Relaxed structures from a DFT study of an S vacancy near the interface of amorphous Al2O3 on monolayer MoS2

They can include metastable forms and reference structures, such as a clean host or a free molecule. Learned potentials proposed many of the starting structures, and made any amorphous part.

A periodic cell (Al60H8Mo16O94S31), relaxed in r2SCAN+rVV10:
209
Lattice="12.6898 0 0 0 10.9897 0 0 0 19.6064" pbc="T T T"
S 3.589 1.699 1.504
S 6.775 1.706 1.508
S 9.925 1.727 1.536
S 1.975 4.451 1.525
S 5.178 4.454 1.498
S 8.385 4.526 1.54
S 11.473 4.524 1.536
S 0.328 7.205 1.518
S 3.592 7.193 1.497
S 6.842 7.205 1.545
S 1.994 9.925 1.535
S 5.201 9.93 1.527
S 0.364 1.721 1.585
S 8.382 9.882 1.552
S 11.442 9.882 1.561
Mo 1.996 0.794 3.065
Mo 5.18 0.791 3.064
Mo 8.345 0.784 3.079
Mo 11.491 0.777 3.097
Mo 3.584 3.537 3.061
Mo 6.765 3.549 3.067
Mo 0.394 3.569 3.103
Mo 9.93 3.58 3.099
Mo 1.987 6.288 3.055
Mo 5.183 6.276 3.064
Mo 8.387 6.313 3.135
Mo 11.461 6.323 3.114
Mo 0.368 9.012 3.082
Mo 3.6 9.011 3.066
Mo 6.789 9.018 3.105
Mo 9.919 8.99 3.159
S 0.406 1.711 4.641
S 3.589 1.702 4.61
S 6.756 1.715 4.627
S 9.919 1.722 4.632
S 5.169 4.447 4.619
S 2.005 4.471 4.627
S 0.398 7.182 4.641
S 3.584 7.183 4.619
S 1.989 9.926 4.58
S 5.172 9.95 4.631
S 8.33 4.475 4.661
S 11.515 4.513 4.65
S 6.761 7.177 4.66
S 9.931 7.202 4.7
S 11.496 9.943 4.675
S 8.356 9.956 4.682
H 1.986 10.628 6.574
H 8.343 6.973 6.775
H 9.072 2.007 7.076
H 3.222 2.323 7.301
O 2.25 2.63 7.346
O 11.384 3.514 7.325
O 2.299 10.898 7.452
O 10.555 9.148 7.649
O 11.656 6.585 7.688
O 8.523 6.889 7.723
O 12.36 0.638 7.823
O 4.724 2.032 7.771
O 9.471 1.645 7.873
O 0.764 8.895 7.851
O 6.65 4.552 8.007
O 3.86 4.782 8.103
Al 12.009 4.895 8.113
O 1.079 5.34 8.051
Al 1.353 1.304 8.218
Al 11.273 2.033 8.18
Al 10.235 7.554 8.187
Al 12.007 9.871 8.212
Al 0.783 7.143 8.293
O 2.739 7.567 8.31
Al 5.255 3.599 8.399
O 4.559 9.882 8.434
Al 2.202 4.051 8.466
Al 2.535 9.371 8.465
Al 7.13 6.067 8.612
O 5.625 7.128 8.586
Al 5.165 0.604 8.69
Al 3.966 6.408 8.764
O 6.835 1.069 9.12
O 0.5 2.757 9.196
Al 8.552 1.4 9.396
Al 5.542 8.721 9.376
O 2.37 1.101 9.66
O 11.578 4.84 9.849
O 10.888 1.93 9.943
O 10.114 7.233 9.896
O 0.255 7.314 10
O 12.028 9.899 9.999
O 9.375 0.04 10.165
O 5.26 3.384 10.196
O 2.627 3.757 10.156
O 6.908 9.34 10.247
O 2.178 9.647 10.234
O 7.611 6.188 10.315
O 4.869 0.54 10.503
O 3.71 6.157 10.524
Al 1.615 2.376 10.647
O 8.027 2.571 10.637
Al 11.781 3.291 10.679
Al 11.232 0.285 10.812
Al 11.542 6.415 10.751
Al 6.209 1.92 10.863
O 4.669 8.56 10.899
Al 0.593 8.853 10.903
Al 3.137 0.142 10.953
Al 3.998 4.445 11.11
Al 8.248 10.102 11.092
Al 8.944 7.151 11.318
O 0.177 0.906 11.389
Al 3.437 7.551 11.641
O 0.496 3.241 11.835
Al 6.846 5.612 11.788
Al 5.644 9.944 11.757
O 9.182 8.838 11.855
O 7.069 0.176 12
O 10.563 3.544 12.03
O 2.622 1.668 12.143
Al 8.848 3.126 12.064
O 10.251 6.237 12.101
O 1.777 7.936 12.14
O 12.582 5.707 12.249
O 5.326 4.964 12.291
O 12.067 8.424 12.314
O 3.922 10.347 12.428
O 10.653 10.838 12.502
O 5.879 2.281 12.63
O 2.881 4.383 12.641
O 7.717 4.318 12.687
O 7.748 6.801 12.742
Al 0.766 1.538 12.915
Al 10.569 9.121 13.033
Al 1.013 4.434 13.092
Al 10.956 4.95 13.095
Al 0.477 7.175 13.133
O 8.833 1.809 13.206
O 6.222 9.022 13.198
O 4.025 7.129 13.324
Al 7.095 1.249 13.625
Al 3.22 2.706 13.619
Al 10.332 1.058 13.713
Al 6.097 3.82 13.694
O 1.428 0.033 13.801
Al 3.165 10.822 13.883
Al 3.398 5.595 14.021
O 12.015 1.554 14.087
O 1.489 2.859 14.137
Al 8.12 5.738 14.11
O 1.569 5.881 14.148
Al 4.928 8.39 14.179
O 12.194 4.353 14.307
O 9.651 4.814 14.316
O 4.348 3.888 14.489
O 9.483 8.653 14.475
O 3.757 1.295 14.667
O 12.111 7.159 14.667
O 6.89 2.621 14.828
O 6.568 5.258 14.812
Al 7.507 9.143 14.766
O 6.965 10.907 14.811
O 3.673 9.491 14.944
O 11.728 9.758 14.915
Al 0.272 10.958 15.11
O 9.792 0.439 15.221
Al 12.608 2.839 15.387
O 6.045 8.242 15.513
Al 0.077 5.651 15.664
O 8.477 6.581 15.724
O 3.662 5.876 15.819
Al 10.144 7.138 15.765
Al 9.93 4.355 16.04
Al 12.557 8.384 15.995
Al 10.052 9.807 16.033
O 10.822 2.827 16.231
O 1.16 9.642 16.228
O 0.521 1.303 16.265
Al 4.441 4.339 16.257
Al 4.103 1.441 16.419
O 11.028 5.682 16.402
O 8.268 9.627 16.438
O 0.696 4.124 16.48
Al 2.899 9.531 16.524
Al 7.044 2.76 16.595
Al 7.115 5.518 16.601
O 0.988 7.012 16.622
Al 7.089 0.025 16.654
Al 9.872 1.405 16.688
O 3.376 3.017 16.823
O 8.359 4.14 16.787
O 10.916 8.356 16.778
O 5.758 1.321 16.893
O 5.929 4.095 17.059
Al 2.66 6.623 17.12
O 3.031 0.205 17.217
O 8.182 1.446 17.151
Al 5.594 8.082 17.206
O 3.66 8.147 17.338
O 10.596 0.007 17.487
Al 1.989 3.825 17.621
Al 1.376 0.785 17.689
O 6.346 6.654 17.693
O 5.971 9.794 17.703
H 11.369 10.873 18.07
O 2.646 5.292 18.21
H 5.459 10.234 18.391
O 1.542 2.364 18.561
O 0.351 10.846 18.72
H 0.54 9.955 19.018
H 1.017 2.37 19.384

A periodic cell (Al60H8Mo16O94S31, charge +3, net moment 1 μB), relaxed in r2SCAN+rVV10:
209
Lattice="12.6898 0 0 0 10.9897 0 0 0 19.6064" pbc="T T T"
S 3.629 1.595 1.52
S 6.81 1.606 1.527
S 9.974 1.636 1.55
S 2.03 4.356 1.541
S 5.221 4.355 1.513
S 11.531 4.417 1.545
S 0.392 7.108 1.531
S 3.639 7.102 1.512
S 2.036 9.829 1.546
S 5.243 9.834 1.54
S 0.422 1.611 1.603
S 8.419 4.417 1.55
S 6.874 7.105 1.551
S 8.425 9.805 1.561
S 11.501 9.812 1.574
Mo 2.044 0.69 3.085
Mo 5.22 0.692 3.08
Mo 8.386 0.697 3.087
Mo 11.543 0.688 3.111
Mo 3.629 3.439 3.072
Mo 6.809 3.449 3.073
Mo 0.443 3.467 3.108
Mo 9.977 3.49 3.106
Mo 2.04 6.193 3.061
Mo 5.224 6.182 3.068
Mo 8.403 6.201 3.128
Mo 11.54 6.21 3.109
Mo 0.413 8.916 3.094
Mo 3.644 8.915 3.08
Mo 6.838 8.921 3.11
Mo 9.966 8.934 3.155
S 3.635 1.606 4.626
S 6.8 1.621 4.636
S 9.966 1.636 4.64
S 2.055 4.375 4.633
S 5.217 4.353 4.626
S 3.633 7.084 4.627
S 2.035 9.82 4.599
S 5.224 9.847 4.638
S 0.455 1.62 4.652
S 8.371 4.38 4.671
S 11.568 4.412 4.657
S 0.451 7.083 4.651
S 6.803 7.08 4.665
S 9.978 7.108 4.656
S 8.404 9.871 4.69
S 11.542 9.852 4.689
H 1.915 10.658 6.599
H 8.329 7.06 6.795
H 9.059 2.222 7.152
H 3.229 2.375 7.318
O 2.244 2.69 7.338
O 11.374 3.562 7.316
O 2.279 10.956 7.444
O 4.692 2.098 7.746
O 11.645 6.649 7.669
O 8.528 6.958 7.736
O 10.562 9.225 7.734
O 12.348 0.692 7.812
O 9.449 1.727 7.879
O 0.765 8.957 7.859
O 6.666 4.608 7.998
O 1.068 5.398 8.008
O 3.882 4.86 8.053
Al 11.998 4.958 8.093
Al 1.339 1.37 8.209
Al 11.265 2.084 8.189
Al 10.233 7.607 8.216
Al 12.036 9.944 8.234
Al 0.787 7.2 8.285
O 2.733 7.622 8.312
Al 5.265 3.658 8.379
Al 2.239 4.151 8.398
O 4.522 9.934 8.444
Al 2.547 9.432 8.478
Al 7.136 6.123 8.626
O 5.634 7.192 8.579
Al 5.129 0.665 8.674
Al 3.981 6.474 8.755
O 6.797 1.12 9.079
O 0.453 2.781 9.207
Al 8.493 1.438 9.375
Al 5.527 8.776 9.382
O 2.347 1.153 9.656
O 11.566 4.892 9.827
O 10.114 7.278 9.917
O 10.862 1.951 9.957
O 0.238 7.364 9.986
O 9.313 0.061 10.145
O 2.616 3.864 10.104
O 12.067 10.012 10.063
O 5.24 3.438 10.175
O 7.61 6.231 10.331
O 6.883 9.383 10.269
O 2.157 9.708 10.251
O 4.848 0.617 10.485
O 3.73 6.2 10.51
Al 1.667 2.487 10.598
O 7.992 2.585 10.645
Al 11.739 3.346 10.649
Al 11.045 0.303 10.794
Al 11.535 6.454 10.76
Al 3.143 0.192 10.95
Al 6.169 1.973 10.859
O 4.648 8.603 10.904
Al 0.62 8.851 10.934
Al 4.004 4.5 11.1
Al 8.22 10.12 11.126
Al 8.945 7.184 11.341
O 0.088 0.937 11.377
Al 3.449 7.562 11.651
O 0.451 3.157 11.814
Al 6.836 5.65 11.799
Al 5.633 9.96 11.777
O 9.185 8.872 11.875
O 7.047 0.191 12.029
O 10.538 3.579 12.011
O 2.583 1.694 12.109
Al 8.823 3.152 12.066
O 10.261 6.273 12.119
O 1.782 7.932 12.137
O 12.595 5.68 12.222
O 5.316 4.996 12.294
O 12.072 8.425 12.308
O 3.931 10.404 12.425
O 10.622 10.863 12.5
O 5.845 2.309 12.631
O 2.865 4.377 12.614
O 7.7 4.347 12.695
O 7.745 6.83 12.765
Al 0.807 1.551 12.945
Al 1 4.42 13.101
Al 10.937 4.965 13.101
Al 0.48 7.157 13.128
Al 10.588 9.139 13.073
O 8.819 1.835 13.211
O 6.205 9.026 13.22
O 4.018 7.129 13.333
Al 7.078 1.264 13.627
Al 3.238 2.717 13.603
Al 10.315 1.083 13.722
Al 6.085 3.844 13.695
O 1.421 0.023 13.766
Al 3.166 10.813 13.892
Al 3.385 5.596 14.029
O 12.018 1.551 14.066
O 1.494 2.863 14.123
Al 8.105 5.754 14.129
O 1.561 5.871 14.141
Al 4.918 8.372 14.208
O 12.182 4.344 14.295
O 9.638 4.833 14.324
O 4.332 3.908 14.484
O 9.459 8.666 14.495
O 12.103 7.146 14.65
O 3.739 1.301 14.659
O 6.865 2.629 14.832
O 6.551 5.272 14.829
Al 7.506 9.128 14.774
O 6.974 10.899 14.817
O 3.655 9.48 14.947
O 11.717 9.744 14.85
Al 0.253 10.955 15.085
O 9.79 0.441 15.226
Al 12.583 2.838 15.393
O 6.043 8.239 15.534
Al 0.064 5.649 15.665
O 8.459 6.597 15.747
O 3.643 5.876 15.837
Al 10.128 7.137 15.783
Al 9.918 4.361 16.044
Al 12.551 8.374 15.966
Al 10.047 9.812 16.03
O 0.505 1.295 16.248
O 10.808 2.828 16.22
O 1.129 9.655 16.225
Al 4.439 4.344 16.254
Al 4.082 1.45 16.415
O 11.02 5.685 16.409
O 0.682 4.121 16.472
Al 2.875 9.528 16.527
O 8.256 9.649 16.455
Al 7.032 2.773 16.602
Al 7.105 5.529 16.62
O 0.977 7.018 16.611
Al 7.062 0.04 16.671
Al 9.854 1.413 16.692
O 3.366 3.029 16.826
O 8.348 4.146 16.794
O 10.921 8.371 16.766
O 5.737 1.33 16.892
O 5.918 4.109 17.076
Al 2.64 6.623 17.134
O 3.016 0.206 17.207
O 8.166 1.453 17.158
Al 5.574 8.093 17.225
O 3.642 8.152 17.354
O 10.594 0.016 17.485
Al 1.973 3.829 17.614
Al 1.358 0.777 17.676
O 6.349 6.675 17.727
O 5.96 9.807 17.719
H 11.347 10.895 18.09
O 2.592 5.301 18.243
H 5.383 10.278 18.331
O 1.519 2.36 18.555
H 0.461 9.871 18.779
O 0.4 10.828 18.776
H 0.959 2.387 19.348

A periodic cell (Al60H8Mo16O94S31, charge +4), relaxed in r2SCAN+rVV10:
209
Lattice="12.6898 0 0 0 10.9897 0 0 0 19.6064" pbc="T T T"
S 3.629 1.53 1.509
S 6.82 1.538 1.52
S 9.979 1.563 1.547
S 2.03 4.296 1.539
S 5.228 4.291 1.506
S 11.523 4.357 1.547
S 0.379 7.04 1.534
S 3.641 7.035 1.507
S 6.893 7.04 1.547
S 2.034 9.763 1.537
S 5.248 9.767 1.528
S 0.42 1.542 1.602
S 8.432 4.356 1.55
S 8.433 9.727 1.557
S 11.502 9.736 1.573
Mo 2.046 0.622 3.075
Mo 5.222 0.626 3.066
Mo 8.392 0.626 3.081
Mo 11.544 0.617 3.11
Mo 0.442 3.401 3.103
Mo 3.632 3.377 3.059
Mo 6.814 3.385 3.064
Mo 9.978 3.416 3.105
Mo 2.04 6.129 3.054
Mo 5.23 6.118 3.056
Mo 8.424 6.144 3.128
Mo 11.524 6.148 3.116
Mo 0.415 8.848 3.089
Mo 3.646 8.852 3.066
Mo 6.84 8.855 3.099
Mo 9.968 8.845 3.151
S 3.642 1.542 4.607
S 0.46 1.551 4.639
S 6.803 1.554 4.62
S 9.967 1.561 4.636
S 2.06 4.311 4.619
S 5.222 4.29 4.612
S 11.566 4.337 4.648
S 0.453 7.018 4.645
S 3.64 7.022 4.612
S 2.041 9.752 4.584
S 5.226 9.783 4.622
S 8.373 4.317 4.662
S 6.809 7.016 4.654
S 9.978 7.043 4.679
S 8.407 9.797 4.678
S 11.541 9.774 4.681
H 1.943 10.605 6.567
H 8.336 7.019 6.79
H 3.276 2.366 7.25
H 9.171 2.369 7.216
O 2.299 2.663 7.271
O 11.38 3.605 7.3
O 2.328 10.926 7.394
O 11.658 6.665 7.672
O 8.527 6.943 7.735
O 10.566 9.225 7.703
O 12.381 0.693 7.792
O 4.744 2.064 7.751
O 0.784 8.958 7.839
O 9.52 1.788 7.902
O 6.661 4.589 8.026
O 1.081 5.397 8.042
Al 1.393 1.343 8.136
O 3.849 4.808 8.09
Al 12.008 4.981 8.109
Al 11.37 2.139 8.222
Al 10.235 7.604 8.204
Al 12.051 9.947 8.21
Al 0.805 7.206 8.293
O 2.744 7.615 8.309
Al 5.251 3.642 8.385
Al 2.177 4.067 8.427
O 4.554 9.916 8.443
Al 2.577 9.422 8.459
Al 7.135 6.114 8.633
O 5.619 7.157 8.595
Al 5.183 0.636 8.683
Al 3.957 6.436 8.76
O 6.844 1.108 9.116
O 0.529 2.797 9.065
Al 8.547 1.481 9.38
Al 5.536 8.748 9.387
O 2.351 1.12 9.629
O 11.556 4.922 9.841
O 10.108 7.313 9.912
O 10.938 2.018 9.983
O 0.243 7.384 9.989
O 12.068 9.999 10.013
O 2.612 3.743 10.13
O 9.378 0.12 10.157
O 5.224 3.406 10.183
O 2.178 9.716 10.233
O 7.613 6.248 10.335
O 6.89 9.389 10.269
O 4.863 0.602 10.487
O 3.677 6.173 10.514
Al 1.536 2.387 10.602
O 8.007 2.625 10.649
Al 11.183 0.357 10.812
Al 11.67 3.432 10.755
Al 11.53 6.501 10.772
Al 6.205 1.944 10.873
O 4.654 8.585 10.911
Al 0.611 8.887 10.925
Al 3.153 0.213 10.966
Al 3.965 4.473 11.108
Al 8.246 10.17 11.088
O 0.189 0.978 11.35
Al 8.93 7.232 11.332
Al 3.437 7.553 11.653
O 0.45 3.283 11.787
Al 6.829 5.677 11.798
Al 5.639 9.975 11.76
O 9.179 8.915 11.868
O 7.051 0.221 12.007
O 2.588 1.7 12.117
Al 8.798 3.187 12.092
O 10.498 3.642 12.079
O 10.232 6.324 12.123
O 1.781 7.97 12.136
O 12.557 5.745 12.242
O 5.315 4.991 12.261
O 12.066 8.464 12.304
O 3.938 10.406 12.431
O 10.659 10.902 12.497
O 5.871 2.328 12.634
O 2.858 4.41 12.628
O 7.694 4.393 12.721
O 7.714 6.877 12.766
Al 0.783 1.554 12.93
Al 0.984 4.462 13.09
Al 10.923 5.047 13.139
Al 0.473 7.207 13.139
Al 10.582 9.18 13.065
O 8.808 1.857 13.222
O 6.207 9.052 13.221
O 4.025 7.136 13.334
Al 7.08 1.28 13.628
Al 3.206 2.739 13.604
Al 10.313 1.106 13.722
Al 6.073 3.867 13.697
O 1.412 0.045 13.788
Al 3.155 10.841 13.887
Al 3.362 5.62 14.042
O 12.007 1.585 14.07
O 1.466 2.89 14.111
Al 8.081 5.807 14.143
O 1.548 5.913 14.137
Al 4.903 8.403 14.206
O 12.168 4.39 14.308
O 9.625 4.919 14.357
O 4.326 3.926 14.483
O 9.446 8.703 14.489
O 3.732 1.328 14.658
O 12.085 7.179 14.659
O 6.864 2.652 14.843
O 6.53 5.301 14.834
Al 7.514 9.134 14.786
O 6.971 10.908 14.813
O 3.641 9.504 14.947
O 11.703 9.777 14.867
Al 0.245 10.985 15.098
O 9.772 0.471 15.225
Al 12.581 2.869 15.386
O 6.029 8.266 15.534
Al 0.048 5.679 15.677
O 3.621 5.892 15.849
O 8.418 6.665 15.759
Al 10.109 7.162 15.798
Al 12.534 8.402 15.98
Al 10.05 9.844 16.027
Al 9.914 4.391 16.062
O 10.796 2.857 16.22
O 1.111 9.683 16.246
O 0.494 1.328 16.257
Al 4.427 4.363 16.253
Al 4.066 1.474 16.413
O 11.006 5.72 16.435
O 0.674 4.15 16.475
Al 2.859 9.554 16.527
O 8.248 9.684 16.46
Al 7.027 2.806 16.618
Al 7.088 5.565 16.626
O 0.963 7.045 16.62
Al 7.049 0.07 16.678
Al 9.845 1.442 16.691
O 3.355 3.053 16.834
O 8.335 4.187 16.798
O 10.901 8.4 16.774
O 5.728 1.362 16.883
O 5.908 4.144 17.081
Al 2.622 6.646 17.147
O 3.008 0.231 17.211
O 8.156 1.483 17.165
Al 5.547 8.127 17.223
O 3.628 8.177 17.356
O 10.588 0.047 17.482
Al 1.96 3.854 17.62
Al 1.347 0.799 17.681
O 6.325 6.709 17.737
O 5.944 9.841 17.717
H 11.334 10.926 18.095
O 2.572 5.326 18.262
H 5.354 10.316 18.313
O 1.507 2.384 18.567
H 0.44 9.888 18.751
O 0.4 10.847 18.79
H 0.909 2.425 19.328

A periodic cell (Al60H8Mo16O94S31, charge -2, net moment 2 μB), relaxed in r2SCAN+rVV10:
209
Lattice="12.6898 0 0 0 10.9897 0 0 0 19.6064" pbc="T T T"
S 3.654 1.75 1.491
S 6.844 1.743 1.505
S 9.987 1.736 1.541
S 2.035 4.503 1.508
S 5.256 4.504 1.501
S 8.451 4.559 1.54
S 11.53 4.566 1.531
S 0.39 7.249 1.519
S 3.662 7.242 1.49
S 6.913 7.242 1.549
S 2.057 9.98 1.527
S 5.262 9.98 1.512
S 0.418 1.748 1.586
S 8.446 9.91 1.555
S 11.496 9.902 1.575
Mo 3.651 3.586 3.046
Mo 2.067 0.842 3.061
Mo 5.238 0.837 3.053
Mo 8.4 0.81 3.085
Mo 11.556 0.799 3.107
Mo 0.456 3.604 3.089
Mo 6.831 3.581 3.069
Mo 9.994 3.588 3.092
Mo 2.056 6.341 3.052
Mo 5.245 6.327 3.066
Mo 11.56 6.346 3.146
Mo 0.454 9.059 3.086
Mo 3.663 9.067 3.054
Mo 6.832 9.069 3.099
Mo 8.42 6.322 3.172
Mo 9.972 9.055 3.2
S 6.812 1.749 4.625
S 9.983 1.742 4.632
S 0.474 1.752 4.633
S 3.655 1.758 4.598
S 2.07 4.516 4.607
S 5.233 4.491 4.609
S 11.578 4.514 4.641
S 3.649 7.238 4.611
S 2.067 9.982 4.584
S 5.224 10.002 4.622
S 8.402 4.464 4.671
S 0.495 7.239 4.653
S 6.797 7.241 4.672
S 9.992 7.228 4.711
S 8.376 10 4.695
S 11.593 9.981 4.691
H 2.031 10.698 6.577
H 8.375 6.928 6.761
H 8.866 1.547 6.925
H 3.174 2.297 7.301
O 11.369 3.478 7.328
O 2.218 2.625 7.379
O 2.229 10.918 7.506
O 11.654 6.521 7.748
O 8.528 6.874 7.72
O 10.532 9.12 7.741
O 12.286 0.635 7.839
O 9.332 1.521 7.766
O 4.713 2.053 7.809
O 0.725 8.876 7.903
Al 11.082 1.963 8.029
O 6.676 4.555 8.032
O 3.903 4.819 8.056
O 1.079 5.322 8.07
Al 12.015 4.813 8.167
Al 10.231 7.503 8.197
Al 11.981 9.867 8.243
Al 1.263 1.333 8.259
Al 0.734 7.114 8.298
O 2.726 7.577 8.33
Al 5.28 3.614 8.397
Al 2.272 4.096 8.4
O 4.561 9.913 8.422
Al 2.473 9.371 8.468
Al 7.138 6.081 8.609
O 5.635 7.151 8.577
Al 5.181 0.619 8.688
Al 3.982 6.437 8.743
O 6.841 1.087 9.155
O 0.479 2.747 9.266
Al 8.588 1.422 9.411
Al 5.528 8.744 9.352
O 2.284 1.109 9.707
O 10.671 1.926 9.787
O 11.582 4.723 9.902
O 10.11 7.162 9.911
O 0.222 7.277 10.022
O 2.699 3.813 10.091
O 12.026 9.933 10.05
O 5.292 3.426 10.208
O 2.138 9.652 10.246
O 9.313 10.982 10.186
O 7.586 6.192 10.328
O 6.876 9.344 10.258
O 4.841 0.571 10.497
O 3.745 6.173 10.51
Al 1.695 2.504 10.634
O 8.021 2.567 10.663
Al 11.813 3.062 10.665
Al 11.531 6.306 10.748
Al 11.068 0.26 10.794
Al 3.116 0.152 10.939
Al 6.211 1.932 10.865
O 4.632 8.594 10.863
Al 0.555 8.816 10.913
Al 4.035 4.473 11.11
Al 8.204 10.068 11.133
Al 8.948 7.109 11.325
O 12.488 1.182 11.398
Al 3.421 7.57 11.61
Al 5.608 9.948 11.747
O 0.57 3.31 11.833
Al 6.839 5.601 11.806
O 9.171 8.798 11.858
O 7.035 0.172 12.015
O 2.566 1.675 12.123
Al 8.849 3.116 12.084
O 10.59 3.436 12.057
O 10.23 6.153 12.103
O 1.762 7.924 12.129
O 5.313 4.981 12.339
O 12.571 5.708 12.283
O 12.061 8.433 12.357
O 3.89 10.354 12.407
O 10.567 10.81 12.525
O 5.843 2.286 12.638
O 2.904 4.366 12.618
O 7.708 4.304 12.689
O 7.753 6.783 12.757
Al 0.694 1.613 12.874
Al 1.034 4.458 13.113
Al 10.963 4.878 13.092
Al 10.549 9.105 13.059
O 8.793 1.798 13.222
Al 0.478 7.171 13.152
O 6.201 9.017 13.181
O 4.028 7.148 13.264
Al 7.061 1.245 13.633
Al 3.202 2.711 13.639
O 1.356 0.043 13.693
Al 10.301 1.061 13.719
Al 6.049 3.814 13.745
Al 3.1 10.804 13.848
Al 3.469 5.586 13.98
O 11.983 1.562 14.105
O 1.471 2.863 14.149
Al 8.129 5.697 14.106
O 1.613 5.877 14.144
Al 4.915 8.378 14.169
O 12.2 4.352 14.336
O 9.646 4.748 14.315
O 4.294 3.896 14.549
O 9.461 8.621 14.488
O 3.723 1.261 14.631
O 12.147 7.155 14.694
O 6.852 2.602 14.839
O 6.571 5.246 14.799
Al 7.494 9.139 14.769
O 6.948 10.895 14.815
O 3.656 9.487 14.909
O 11.682 9.762 14.918
Al 0.253 10.948 15.06
O 9.765 0.45 15.234
Al 12.585 2.823 15.408
O 6.034 8.257 15.508
Al 0.048 5.638 15.694
O 3.767 6.011 15.712
O 8.467 6.536 15.729
Al 10.102 7.142 15.802
Al 12.551 8.375 16.011
Al 10.047 9.816 16.043
Al 9.888 4.345 16.058
O 1.179 9.594 16.077
O 0.522 1.27 16.247
O 10.8 2.824 16.261
Al 4.087 1.401 16.381
Al 4.271 4.418 16.441
O 10.996 5.678 16.403
O 8.261 9.617 16.434
O 0.659 4.111 16.525
Al 2.888 9.525 16.498
Al 6.981 2.741 16.607
Al 7.055 5.481 16.585
Al 7.072 0.008 16.667
Al 9.842 1.401 16.713
O 0.991 6.968 16.667
O 3.305 2.918 16.781
O 8.307 4.113 16.785
O 10.907 8.353 16.784
O 5.732 1.293 16.88
O 5.854 4.079 17.034
Al 2.706 6.642 17.009
O 3.008 0.179 17.185
O 8.148 1.436 17.159
Al 5.582 8.077 17.203
O 3.653 8.158 17.321
O 10.575 10.986 17.486
Al 1.97 3.738 17.613
Al 1.367 0.765 17.691
O 6.301 6.629 17.661
O 5.968 9.773 17.715
O 2.954 5.145 17.882
H 11.35 10.824 18.064
H 5.585 10.143 18.523
O 0.338 10.677 18.533
O 1.511 2.325 18.579
H 1.025 2.309 19.442
H 0.485 10.278 19.394
